Relaxed structures from a DFT study of these cases:
- an O vacancy with added F near the interface of amorphous Al2O3 on β-Ga2O3(-201)
- an O vacancy near the interface of amorphous Al2O3 on β-Ga2O3(-201)

They can include metastable forms and reference structures, such as a clean host or a free molecule. Learned potentials proposed many of the starting structures, and made any amorphous part.

A periodic cell (Al48FGa60O162, net moment 1 μB), relaxed in r2SCAN:
271
Lattice="10.5862 0 0 0.3246 10.5813 0 0 0 25.3893" pbc="T T T"
Al 0.48 9.925 0.011
Ga 5.99 8.668 0.113
Ga 3.705 6.641 0.194
Ga 9.904 2.239 0.326
Ga 7.849 0.128 0.403
Ga 1.715 4.221 0.428
O 3.404 4.841 0.802
O 5.473 6.925 0.769
O 0.421 5.501 1.048
O 7.621 9.065 1.035
O 1.009 2.657 1.069
O 6.235 3.997 1.137
O 8.412 6.113 1.134
O 4.79 9.935 1.093
O 9.612 0.455 1.167
O 3.906 1.896 1.223
O 6.675 1.409 1.258
O 2.636 7.675 1.258
O 10.511 8.48 1.288
O 1.873 10.415 1.287
O 8.844 3.357 1.397
Ga 6.488 5.855 1.988
Ga 4.366 3.744 2.066
Ga 3.236 9.257 2.141
Ga 2.109 1.585 2.203
Ga 1.069 7.164 2.215
Ga 8.724 8.002 2.157
Ga 5.098 0.772 2.403
Ga 9.417 4.924 2.446
Ga 7.301 2.868 2.462
Ga 10.87 10.094 2.608
O 4.972 5.285 3.107
O 7.164 7.326 3.134
O 2.795 3.191 3.15
O 9.925 6.699 3.226
O 3.346 0.367 3.278
O 5.534 2.507 3.321
O 7.7 4.609 3.323
O 2.1 6.016 3.409
O 4.317 8.168 3.4
O 1.526 8.812 3.37
O 0.672 1.053 3.466
O 9.293 9.42 3.455
O 6.474 10.243 3.529
O 8.356 1.741 3.604
O 10.555 3.917 3.551
Ga 3.815 6.472 3.934
Ga 6.025 8.5 3.966
Ga 10.055 2.245 4.112
Ga 1.693 4.343 4.058
Ga 7.827 0.075 4.154
Ga 3.188 0.522 5.123
Ga 9.779 6.881 5.092
Ga 5.4 2.663 5.171
Ga 7.6 4.733 5.161
Ga 1.433 8.935 5.205
O 4.895 0.977 5.718
O 7.111 3.055 5.734
O 9.286 5.21 5.705
O 0.865 7.282 5.728
O 3.112 9.415 5.72
O 4.238 3.829 5.943
O 1.512 4.49 5.928
O 6.396 5.902 5.864
O 3.671 6.596 5.854
O 5.934 8.657 5.885
O 10.864 10.187 5.925
O 7.684 0.206 6.028
O 2.088 1.722 5.952
O 9.928 2.389 5.964
O 8.632 8.044 5.956
Ga 6.158 10.353 6.786
Ga 8.243 2.062 6.936
Ga 4.848 5.376 6.931
Ga 1.901 6.221 6.95
Ga 7.08 7.33 6.882
Ga 4.062 8.288 6.945
Ga 9.356 9.588 6.894
Ga 0.563 1.14 6.996
Ga 2.697 3.243 6.98
Ga 10.337 4.172 6.973
O 5.296 7.095 7.947
O 4.693 9.792 7.949
O 9.352 0.773 7.969
O 0.955 2.903 7.989
O 8.811 3.585 7.999
O 3.12 5.002 7.992
O 0.369 5.676 8.01
O 2.516 7.748 7.971
F 7.522 8.889 8.094
O 1.582 0.05 8.212
O 6.74 1.874 8.178
O 3.768 2.137 8.191
O 5.915 4.383 8.21
O 8.11 6.37 8.184
O 10.274 8.543 8.2
O 6.587 0.459 8.383
Ga 3.29 0.451 8.791
Ga 7.627 4.722 8.823
Ga 9.778 6.864 8.785
Ga 1.391 8.96 8.782
Ga 5.284 2.827 8.897
Ga 9.169 0.948 9.838
Ga 5.159 7.277 9.826
Ga 0.786 3.064 9.853
Ga 2.958 5.184 9.866
Ga 7.285 9.482 9.971
O 0.287 1.376 10.387
O 2.497 3.482 10.4
O 4.66 5.608 10.434
O 6.842 7.743 10.411
O 9.022 9.834 10.383
O 3.103 0.653 10.642
O 10.201 4.255 10.63
O 3.985 8.457 10.623
O 1.235 9.108 10.637
O 8.022 2.116 10.684
O 5.258 2.82 10.728
O 7.458 4.906 10.681
O 1.799 6.362 10.665
O 9.645 7.015 10.651
O 5.797 0.02 10.79
Ga 1.324 0.307 11.616
Ga 6.453 1.576 11.736
Ga 3.498 2.442 11.715
Ga 8.654 3.677 11.674
Ga 5.667 4.569 11.748
Ga 0.231 5.786 11.687
Ga 7.867 6.662 11.696
Ga 2.433 7.887 11.666
Ga 10.063 8.759 11.659
Ga 4.578 9.995 11.704
O 1.942 1.831 12.644
O 8.498 8.209 12.649
O 10.682 10.309 12.621
O 4.093 4.001 12.7
O 6.309 6.1 12.711
O 2.846 9.633 12.684
O 4.682 1.228 12.777
O 6.902 3.323 12.768
O 9.096 5.441 12.773
O 0.66 7.558 12.787
O 7.501 0.468 12.884
O 9.69 2.607 12.857
O 1.271 4.703 12.858
O 5.645 8.922 12.886
O 3.434 6.873 12.962
Ga 9.206 0.921 13.363
Ga 0.795 3.03 13.41
Ga 7.338 9.367 13.436
Ga 2.926 5.187 13.481
Ga 5.133 7.278 13.495
Al 2.767 9.756 14.456
Al 4.642 1.236 14.568
Al 6.866 3.404 14.566
Al 9.117 5.517 14.599
Al 0.544 7.66 14.603
O 6.276 1.783 15.029
O 4.422 10.173 14.968
O 8.527 3.898 15.088
O 10.754 5.992 15.119
O 1.271 0.273 15.154
O 9.074 1.004 15.2
O 0.722 2.947 15.238
O 5.644 4.558 15.227
O 2.145 8.255 15.168
O 2.855 5.077 15.287
O 7.992 6.699 15.319
O 5.305 7.383 15.34
O 7.246 9.503 15.275
O 3.498 2.337 15.383
O 9.968 8.775 15.398
Al 6.418 6.094 15.947
Al 1.832 1.74 16.031
Al 7.293 0.69 16.127
Al 4.043 3.924 16.113
Al 9.623 2.751 16.221
Al 5.543 9.066 16.18
Al 10.486 10.373 16.179
Al 8.446 8.306 16.429
Al 1.337 5.169 16.454
Al 2.326 8.321 16.975
O 5.627 0.139 17.072
O 0.098 1.395 17.136
O 7.963 2.273 17.074
O 10.457 4.194 17.195
O 8.711 10.214 17.243
O 1.488 6.793 17.347
O 6.736 8.081 17.343
O 3.934 9.056 17.274
O 2.631 4.184 17.447
O 6.928 5.25 17.404
O 1.023 9.47 17.455
O 2.59 1.046 17.558
O 5.084 3.521 17.672
O 9.3 7.198 17.703
Al 4.076 0.149 17.926
Al 6.964 3.409 18.103
Al 1.062 0.435 18.294
Al 8.212 5.94 18.367
Al 3.801 4.115 18.731
Al 0.316 7.42 18.687
Al 7.79 0.538 18.825
Al 10.208 4.1 18.927
O 8.456 4.253 19.002
Al 6.625 8.268 19.116
O 6.62 1.909 19.171
O 10.697 5.745 19.555
O 2.105 7.904 19.619
O 4.361 0.442 19.672
O 4.174 5.56 19.662
O 7.481 6.804 19.723
O 4.923 8.336 19.714
O 7.542 9.63 19.71
O 9.148 0.682 19.885
O 0.463 2.866 19.857
O 10.299 8.582 19.92
O 1.17 0.165 19.959
O 3.486 2.934 20.006
Al 3.607 7.174 20.115
Al 5.209 2.059 20.277
Al 1.938 3.059 20.818
Al 1.233 9.095 20.848
Al 4.415 9.707 20.796
Al 10.532 1.264 20.901
Al 9.058 9.598 20.862
O 5.817 3.714 20.962
Al 5.035 5.293 21.334
Al 0.332 5.816 21.3
Al 7.993 6.486 21.391
O 1.669 4.652 21.664
O 9.248 5.23 21.833
O 4.094 6.855 21.8
O 2.919 9.416 21.766
O 8.652 8.022 21.919
O 10.604 10.229 21.919
O 5.402 1.466 21.972
O 1.578 1.812 21.951
O 0.915 7.32 21.991
O 6.415 6.228 22.074
O 5.549 9.309 22.083
O 9.503 2.198 22.228
O 8.151 10.542 22.31
Al 6.168 0.061 22.739
Al 5.618 3.128 22.754
O 4.302 4.401 22.764
Al 5.494 7.632 22.82
Al 8.903 3.725 22.883
Al 9.268 0.635 23.206
Al 2.659 4.747 23.16
O 7.207 3.691 23.477
Al 3.119 9.396 23.552
Al 1.755 1.703 23.671
Al 0.996 7.359 23.723
Al 8.64 8.276 23.666
O 6.932 7.95 23.985
O 3.073 0.517 24.094
O 2.079 3.39 24.139
O 2.205 6.119 24.202
O 9.883 7.028 24.225
O 4.283 8.145 24.183
O 0.251 1.013 24.348
O 1.54 8.94 24.25
O 5.29 2.405 24.399
O 9.772 4.125 24.392
O 9.423 9.714 24.395
O 6.22 10.485 24.495
O 8.274 1.655 24.665
Al 4.51 0.958 25.132
Al 6.842 2.867 25.128
Al 9.606 5.639 25.272

A periodic cell (Al48FGa60O162, charge -1), relaxed in r2SCAN:
271
Lattice="10.5862 0 0 0.3246 10.5813 0 0 0 25.3893" pbc="T T T"
Al 0.459 9.933 0.013
Ga 5.971 8.682 0.116
Ga 3.685 6.647 0.219
Ga 9.872 2.249 0.338
Ga 7.818 0.15 0.408
Ga 1.699 4.229 0.448
O 3.384 4.851 0.827
O 5.454 6.937 0.77
O 7.616 9.071 1.007
O 0.978 2.667 1.071
O 0.406 5.513 1.052
O 8.401 6.146 1.127
O 4.769 9.959 1.084
O 9.589 0.464 1.16
O 6.648 1.446 1.247
O 3.883 1.916 1.239
O 6.192 4.025 1.165
O 2.61 7.694 1.261
O 10.495 8.487 1.28
O 1.842 10.426 1.286
O 8.786 3.389 1.368
Ga 6.457 5.878 2.015
Ga 4.346 3.758 2.118
Ga 3.217 9.277 2.141
Ga 2.077 1.599 2.21
Ga 1.044 7.19 2.234
Ga 8.697 8.016 2.159
Ga 5.064 0.812 2.445
Ga 9.387 4.949 2.441
Ga 7.256 2.901 2.501
Ga 10.85 10.11 2.611
O 4.939 5.318 3.13
O 7.124 7.36 3.131
O 2.751 3.21 3.152
O 9.904 6.713 3.233
O 3.289 0.368 3.254
O 7.671 4.676 3.304
O 5.508 2.522 3.363
O 2.078 6.027 3.406
O 4.288 8.183 3.389
O 1.492 8.825 3.386
O 9.273 9.428 3.425
O 6.486 10.229 3.443
O 0.636 1.075 3.468
O 8.36 1.733 3.529
O 10.523 3.928 3.53
Ga 3.782 6.5 3.959
Ga 5.986 8.532 3.993
Ga 7.811 0.085 4.118
Ga 10.015 2.266 4.129
Ga 1.654 4.362 4.064
Ga 3.135 0.515 5.111
Ga 9.766 6.887 5.112
Ga 7.565 4.83 5.156
Ga 1.377 8.941 5.234
Ga 5.445 2.582 5.314
O 4.865 0.857 5.543
O 7.187 3.11 5.571
O 9.277 5.215 5.7
O 0.864 7.261 5.716
O 3.06 9.419 5.729
O 1.503 4.49 5.924
O 6.405 5.982 5.93
O 3.663 6.597 5.858
O 8.613 8.056 5.907
O 5.845 8.702 5.864
O 10.793 10.16 5.937
O 7.699 0.25 5.954
O 2.045 1.719 5.952
O 9.884 2.416 5.964
O 4.257 3.808 5.975
Ga 8.108 2.045 6.935
Ga 4.852 5.393 6.94
Ga 4.095 8.361 6.941
Ga 6.232 10.476 6.887
Ga 0.496 1.131 6.982
Ga 2.668 3.253 6.971
Ga 10.276 4.146 6.984
Ga 1.896 6.234 6.963
Ga 7.059 7.498 6.952
Ga 9.232 9.593 6.965
O 6.256 1.739 7.444
O 9.386 0.802 7.933
O 2.519 7.788 7.947
O 7.436 9.176 7.921
O 0.908 2.92 7.989
O 8.704 3.557 8.001
O 3.1 5.03 7.988
O 0.337 5.667 7.993
O 5.263 7.137 7.969
O 4.727 9.916 7.964
O 1.554 0.053 8.199
O 3.66 2.205 8.239
O 5.883 4.378 8.233
O 8.095 6.411 8.196
O 10.271 8.522 8.197
Ga 5.365 2.685 8.737
Ga 3.236 0.502 8.777
Ga 7.58 4.764 8.818
Ga 9.771 6.858 8.797
Ga 1.373 8.967 8.778
F 7.311 0.687 9.163
Ga 9.12 0.904 9.832
Ga 5.193 7.266 9.845
Ga 7.362 9.45 9.822
Ga 0.78 3.028 9.858
Ga 2.992 5.145 9.862
O 0.276 1.343 10.386
O 2.486 3.467 10.415
O 4.681 5.594 10.439
O 6.883 7.723 10.397
O 9.097 9.754 10.446
O 3.106 0.634 10.635
O 5.325 2.744 10.613
O 10.229 4.242 10.643
O 4.001 8.425 10.626
O 1.272 9.087 10.638
O 7.478 4.911 10.682
O 1.833 6.334 10.659
O 9.672 6.975 10.665
O 8.137 2.15 10.824
O 6.14 10.482 10.787
Ga 1.33 0.291 11.611
Ga 6.497 1.509 11.634
Ga 3.538 2.398 11.658
Ga 8.692 3.696 11.727
Ga 5.716 4.532 11.707
Ga 0.268 5.761 11.676
Ga 7.882 6.66 11.688
Ga 2.458 7.865 11.655
Ga 10.086 8.739 11.684
Ga 4.603 9.956 11.684
O 1.981 1.809 12.641
O 4.129 3.963 12.644
O 4.715 1.211 12.743
O 6.325 6.082 12.704
O 8.529 8.161 12.696
O 2.872 9.613 12.679
O 10.72 10.292 12.662
O 6.904 3.336 12.77
O 9.117 5.419 12.786
O 0.688 7.536 12.784
O 7.509 0.458 12.888
O 9.732 2.622 12.926
O 1.3 4.691 12.869
O 5.649 8.899 12.912
O 3.453 6.848 12.963
Ga 9.219 0.923 13.338
Ga 0.851 3.009 13.42
Ga 7.353 9.35 13.406
Ga 2.974 5.148 13.452
Ga 5.153 7.249 13.494
Al 2.791 9.749 14.443
Al 4.668 1.231 14.529
Al 6.874 3.397 14.55
Al 9.132 5.499 14.605
Al 0.566 7.645 14.595
O 6.293 1.777 15.034
O 4.442 10.177 14.969
O 8.53 3.885 15.113
O 0.184 5.98 15.122
O 1.298 0.262 15.162
O 9.091 0.997 15.195
O 5.657 4.548 15.23
O 2.166 8.247 15.16
O 0.765 2.946 15.256
O 2.881 5.055 15.267
O 8.01 6.682 15.331
O 5.318 7.369 15.344
O 7.264 9.492 15.262
O 3.527 2.324 15.374
O 9.994 8.759 15.398
Al 6.431 6.083 15.947
Al 1.866 1.728 16.029
Al 7.318 0.669 16.105
Al 4.063 3.912 16.106
Al 9.643 2.732 16.221
Al 5.566 9.06 16.166
Al 10.505 10.362 16.168
Al 1.355 5.152 16.438
Al 8.464 8.301 16.421
Al 2.346 8.311 16.962
O 5.657 0.124 17.082
O 0.113 1.379 17.137
O 7.985 2.237 17.107
O 10.472 4.184 17.197
O 8.734 10.195 17.23
O 1.511 6.783 17.344
O 6.753 8.074 17.34
O 3.951 9.05 17.27
O 2.649 4.18 17.438
O 6.931 5.245 17.412
O 1.042 9.454 17.457
O 2.611 1.039 17.561
O 5.095 3.515 17.676
O 9.316 7.194 17.704
Al 4.099 0.142 17.922
Al 6.976 3.405 18.105
Al 1.08 0.423 18.289
Al 8.217 5.946 18.367
Al 3.811 4.117 18.729
Al 0.332 7.428 18.681
Al 7.802 0.56 18.797
Al 10.219 4.108 18.926
O 8.467 4.259 19.003
Al 6.635 8.281 19.109
O 6.623 1.921 19.186
O 10.711 5.751 19.558
O 2.111 7.91 19.625
O 4.368 0.448 19.674
O 4.18 5.564 19.663
O 7.487 6.815 19.721
O 4.932 8.344 19.713
O 7.552 9.647 19.694
O 9.152 0.696 19.875
O 0.469 2.878 19.864
O 10.305 8.588 19.919
O 1.175 0.174 19.959
O 3.49 2.944 20.012
Al 3.616 7.18 20.111
Al 5.214 2.069 20.288
Al 1.941 3.07 20.828
Al 4.416 9.715 20.798
Al 10.53 1.277 20.898
Al 1.234 9.104 20.85
Al 9.057 9.615 20.853
O 5.818 3.723 20.98
Al 5.034 5.301 21.343
Al 0.332 5.826 21.304
Al 7.992 6.502 21.392
O 1.669 4.662 21.675
O 9.244 5.244 21.833
O 4.094 6.866 21.799
O 2.92 9.43 21.771
O 8.647 8.04 21.919
O 10.601 10.245 21.913
O 5.393 1.48 21.985
O 1.578 1.824 21.96
O 0.913 7.33 21.995
O 6.413 6.241 22.073
O 5.553 9.32 22.081
O 9.497 2.214 22.226
O 8.146 10.562 22.301
Al 6.166 0.074 22.744
Al 5.614 3.139 22.776
O 4.297 4.415 22.774
Al 5.489 7.646 22.824
Al 8.893 3.738 22.891
Al 9.261 0.649 23.208
Al 2.654 4.757 23.176
O 7.2 3.711 23.5
Al 3.114 9.415 23.56
Al 1.746 1.717 23.684
Al 0.992 7.374 23.728
Al 8.631 8.288 23.67
O 6.923 7.96 23.985
O 3.068 0.535 24.105
O 2.071 3.404 24.155
O 2.204 6.136 24.21
O 9.877 7.04 24.22
O 4.277 8.163 24.183
O 1.532 8.957 24.249
O 0.24 1.026 24.348
O 5.283 2.42 24.416
O 9.77 4.147 24.389
O 9.418 9.725 24.384
O 6.217 10.499 24.497
O 8.263 1.664 24.66
Al 4.507 0.969 25.159
Al 6.831 2.885 25.168
Al 9.596 5.656 25.275

A periodic cell (Al48FGa60O162, net moment 1 μB), relaxed in r2SCAN:
271
Lattice="10.5862 0 0 0.3246 10.5813 0 0 0 25.3893" pbc="T T T"
Al 0.466 9.932 0.01
Ga 5.976 8.68 0.113
Ga 3.689 6.655 0.205
Ga 9.886 2.251 0.331
Ga 7.83 0.144 0.4
Ga 1.702 4.229 0.438
O 3.389 4.854 0.811
O 5.459 6.938 0.768
O 7.614 9.074 1.017
O 0.991 2.667 1.075
O 6.215 4.022 1.14
O 0.409 5.511 1.057
O 8.403 6.137 1.135
O 4.771 9.954 1.082
O 9.595 0.466 1.16
O 6.659 1.438 1.242
O 3.887 1.913 1.222
O 2.617 7.692 1.262
O 10.496 8.485 1.279
O 1.854 10.427 1.292
O 8.821 3.386 1.386
Ga 6.472 5.877 1.999
Ga 4.353 3.76 2.076
Ga 3.222 9.275 2.147
Ga 2.088 1.597 2.216
Ga 1.05 7.185 2.227
Ga 8.706 8.015 2.155
Ga 5.073 0.797 2.407
Ga 7.281 2.897 2.467
Ga 9.4 4.944 2.453
Ga 10.851 10.109 2.603
O 2.772 3.209 3.149
O 4.955 5.307 3.115
O 7.14 7.352 3.132
O 9.909 6.712 3.238
O 3.321 0.382 3.273
O 5.514 2.531 3.311
O 7.681 4.652 3.319
O 2.086 6.028 3.41
O 4.304 8.18 3.382
O 1.488 8.823 3.375
O 9.276 9.431 3.434
O 0.64 1.067 3.471
O 6.471 10.249 3.467
O 8.347 1.752 3.563
O 10.534 3.925 3.552
Ga 3.798 6.494 3.938
Ga 6.005 8.53 3.98
Ga 7.808 0.089 4.121
Ga 10.024 2.259 4.128
Ga 1.671 4.357 4.058
Ga 3.194 0.521 5.138
Ga 9.764 6.891 5.109
Ga 5.398 2.663 5.18
Ga 7.571 4.8 5.165
Ga 1.372 8.958 5.214
O 4.904 0.965 5.651
O 7.112 3.106 5.66
O 9.277 5.217 5.703
O 0.857 7.281 5.72
O 3.063 9.415 5.669
O 3.678 6.607 5.846
O 2.064 1.721 5.942
O 4.237 3.855 5.92
O 1.503 4.494 5.923
O 6.416 5.959 5.94
O 5.895 8.695 5.853
O 7.713 0.235 5.954
O 9.888 2.396 5.976
O 8.626 8.055 5.951
O 10.813 10.176 5.976
Ga 8.147 2.063 6.936
Ga 4.866 5.373 6.949
Ga 1.906 6.243 6.943
Ga 7.053 7.494 6.931
Ga 4.089 8.334 6.868
Ga 6.25 10.512 6.933
Ga 0.531 1.137 6.991
Ga 2.692 3.256 6.953
Ga 10.299 4.158 6.97
Ga 9.248 9.605 6.958
O 6.579 1.551 7.807
O 4.645 9.873 7.802
O 2.524 7.787 7.937
O 9.325 0.79 7.988
O 0.915 2.912 7.98
O 8.744 3.597 7.992
O 3.111 5.042 7.973
O 0.36 5.669 7.994
O 5.284 7.131 7.959
O 7.446 9.26 7.987
O 1.568 0.086 8.237
O 3.695 2.235 8.194
O 5.885 4.317 8.233
O 8.085 6.444 8.213
O 10.271 8.541 8.217
Ga 3.302 0.509 8.773
Ga 5.415 2.603 8.798
Ga 7.574 4.769 8.79
Ga 9.79 6.855 8.776
Ga 1.394 8.98 8.76
F 5.179 0.716 9.479
Ga 9.186 0.937 9.837
Ga 0.794 3.053 9.834
Ga 2.982 5.16 9.837
Ga 5.157 7.276 9.818
Ga 7.464 9.255 9.825
O 0.285 1.384 10.414
O 2.488 3.484 10.408
O 4.656 5.623 10.438
O 6.862 7.649 10.418
O 9.086 9.818 10.411
O 8.015 2.111 10.642
O 10.221 4.25 10.62
O 4.021 8.476 10.625
O 1.264 9.091 10.633
O 3.062 0.626 10.677
O 5.318 2.843 10.706
O 7.483 4.896 10.671
O 1.829 6.347 10.652
O 9.671 7 10.65
O 6.386 10.381 10.939
Ga 1.341 0.305 11.619
Ga 8.681 3.671 11.645
Ga 3.52 2.434 11.666
Ga 5.681 4.554 11.696
Ga 0.263 5.774 11.671
Ga 7.896 6.619 11.715
Ga 2.454 7.873 11.652
Ga 10.108 8.738 11.669
Ga 4.56 9.984 11.732
Ga 6.499 1.635 11.766
O 8.52 8.192 12.643
O 10.716 10.294 12.635
O 4.732 1.182 12.726
O 1.982 1.826 12.661
O 4.121 3.972 12.687
O 6.324 6.068 12.71
O 2.86 9.603 12.7
O 9.71 2.596 12.836
O 6.942 3.316 12.769
O 9.121 5.427 12.772
O 0.685 7.543 12.787
O 7.527 0.468 12.888
O 1.29 4.699 12.855
O 3.458 6.858 12.948
O 5.67 8.914 12.883
Ga 9.24 0.913 13.364
Ga 0.818 3.023 13.399
Ga 7.372 9.355 13.433
Ga 2.956 5.165 13.464
Ga 5.157 7.259 13.482
Al 4.658 1.229 14.54
Al 2.779 9.743 14.466
Al 6.887 3.403 14.566
Al 9.137 5.51 14.597
Al 0.562 7.652 14.605
O 6.288 1.777 15.008
O 4.439 10.171 14.95
O 8.548 3.893 15.085
O 0.185 5.986 15.118
O 1.284 0.266 15.156
O 9.089 1 15.197
O 0.734 2.94 15.228
O 5.663 4.552 15.223
O 2.16 8.244 15.176
O 2.875 5.068 15.273
O 8.008 6.694 15.312
O 5.324 7.381 15.326
O 7.263 9.499 15.268
O 3.517 2.329 15.364
O 9.983 8.77 15.396
Al 6.433 6.092 15.942
Al 1.848 1.736 16.021
Al 7.304 0.689 16.121
Al 4.059 3.916 16.104
Al 9.639 2.749 16.22
Al 5.558 9.063 16.172
Al 10.498 10.368 16.181
Al 1.353 5.165 16.449
Al 8.46 8.304 16.429
Al 2.337 8.316 16.984
O 5.64 0.139 17.061
O 0.107 1.394 17.133
O 7.967 2.273 17.061
O 10.473 4.19 17.192
O 8.722 10.213 17.238
O 1.499 6.787 17.348
O 6.745 8.08 17.338
O 3.946 9.058 17.262
O 2.644 4.177 17.433
O 6.937 5.252 17.401
O 1.035 9.471 17.455
O 2.603 1.047 17.551
O 5.093 3.52 17.667
O 9.309 7.196 17.702
Al 4.09 0.151 17.919
Al 6.973 3.408 18.099
Al 1.075 0.44 18.292
Al 8.22 5.94 18.369
Al 3.808 4.114 18.726
Al 0.324 7.42 18.691
Al 7.795 0.536 18.823
Al 10.218 4.101 18.924
O 8.465 4.25 18.994
Al 6.628 8.268 19.114
O 6.626 1.91 19.166
O 10.701 5.746 19.556
O 2.108 7.91 19.611
O 4.369 0.443 19.666
O 4.174 5.562 19.657
O 7.485 6.805 19.721
O 4.925 8.338 19.708
O 7.547 9.63 19.704
O 9.153 0.686 19.882
O 0.471 2.868 19.855
O 10.302 8.584 19.919
O 1.175 0.17 19.958
O 3.489 2.936 20.001
Al 3.609 7.176 20.112
Al 5.215 2.064 20.276
Al 1.943 3.064 20.821
Al 1.234 9.101 20.848
Al 4.416 9.711 20.793
Al 10.533 1.271 20.902
Al 9.06 9.602 20.865
O 5.818 3.718 20.96
Al 5.033 5.296 21.334
Al 0.33 5.818 21.304
Al 7.991 6.492 21.394
O 1.668 4.656 21.667
O 9.245 5.235 21.832
O 4.092 6.859 21.796
O 2.919 9.421 21.763
O 8.649 8.03 21.921
O 10.604 10.236 21.916
O 5.4 1.472 21.97
O 1.578 1.819 21.954
O 0.914 7.324 21.99
O 6.411 6.235 22.072
O 5.55 9.313 22.078
O 9.501 2.207 22.225
O 8.149 10.553 22.303
Al 6.167 0.067 22.738
Al 5.614 3.133 22.757
O 4.295 4.405 22.759
Al 5.489 7.639 22.821
Al 8.897 3.73 22.888
Al 9.263 0.645 23.207
Al 2.655 4.754 23.167
O 7.2 3.701 23.482
Al 3.112 9.407 23.553
Al 1.747 1.713 23.676
Al 0.99 7.367 23.724
Al 8.633 8.282 23.671
O 6.924 7.957 23.984
O 3.066 0.527 24.093
O 2.071 3.4 24.147
O 2.202 6.129 24.205
O 9.877 7.033 24.223
O 4.275 8.155 24.18
O 1.532 8.95 24.248
O 0.243 1.022 24.348
O 5.28 2.414 24.399
O 9.768 4.138 24.393
O 9.417 9.722 24.388
O 6.214 10.496 24.492
O 8.268 1.667 24.659
Al 4.501 0.967 25.138
Al 6.829 2.878 25.139
Al 9.597 5.649 25.278
